Relaxed crystal structures

Ca3Ga2P4 (C2/c), relaxed in r2SCAN+rVV10:
{"group": "C2/c", "cell": {"a": 12.579, "b": 9.829, "c": 6.416, "beta": 91.16}, "sites": [["Ca", "4e", 0, 0.1006, 0.25], ["Ca", "8f", 0.1213, 0.373, 0.9753], ["Ga", "8f", 0.2026, 0.1214, 0.5915], ["P", "8f", 0.1137, 0.3283, 0.4787], ["P", "8f", 0.1537, 0.0884, 0.9388]]}

NaGaP (C2/m), relaxed in r2SCAN+rVV10:
{"group": "C2/m", "cell": {"a": 9.555, "b": 3.849, "c": 6.985, "beta": 100.21}, "sites": [["Na", "4i", 0.1248, 0, 0.3435], ["Ga", "4i", 0.3813, 0, 0.0512], ["P", "4i", 0.1782, 0, 0.7693]]}

NaGaP (C2/m), relaxed in r2SCAN+rVV10:
{"group": "C2/m", "cell": {"a": 23.023, "b": 3.871, "c": 10.44, "beta": 129.49}, "sites": [["Na", "4i", 0.5316, 0, 0.2362], ["Na", "4i", 0.1897, 0, 0.4748], ["Na", "4i", 0.9265, 0, 0.4539], ["Ga", "4i", 0.0705, 0, 0.0487], ["Ga", "4i", 0.7342, 0, 0.1602], ["Ga", "4i", 0.6436, 0, 0.8607], ["P", "4i", 0.6457, 0, 0.2149], ["P", "4i", 0.0642, 0, 0.7994], ["P", "4i", 0.3157, 0, 0.3057]]}

Sr3Ga2P4 (C2/c), relaxed in r2SCAN+rVV10:
{"group": "C2/c", "cell": {"a": 13.156, "b": 10.188, "c": 6.62, "beta": 90.3}, "sites": [["Sr", "4e", 0, 0.1001, 0.25], ["Sr", "8f", 0.1229, 0.3714, 0.5385], ["Ga", "8f", 0.2037, 0.1205, 0.9175], ["P", "8f", 0.1191, 0.3234, 0.0233], ["P", "8f", 0.158, 0.0823, 0.5749]]}

GaAl2P3 (Cc), relaxed in r2SCAN+rVV10:
{"group": "Cc", "cell": {"a": 6.688, "b": 11.582, "c": 6.687, "beta": 109.47}, "sites": [["Ga", "4a", 0, 0.083, 0], ["Al", "4a", 0.0002, 0.2499, 0.5001], ["Al", "4a", 0.4996, 0.0834, 0.5001], ["P", "4a", 0.375, 0.4168, 0.1253], ["P", "4a", 0.3752, 0.2504, 0.6251], ["P", "4a", 0.3747, 0.0834, 0.1249]]}
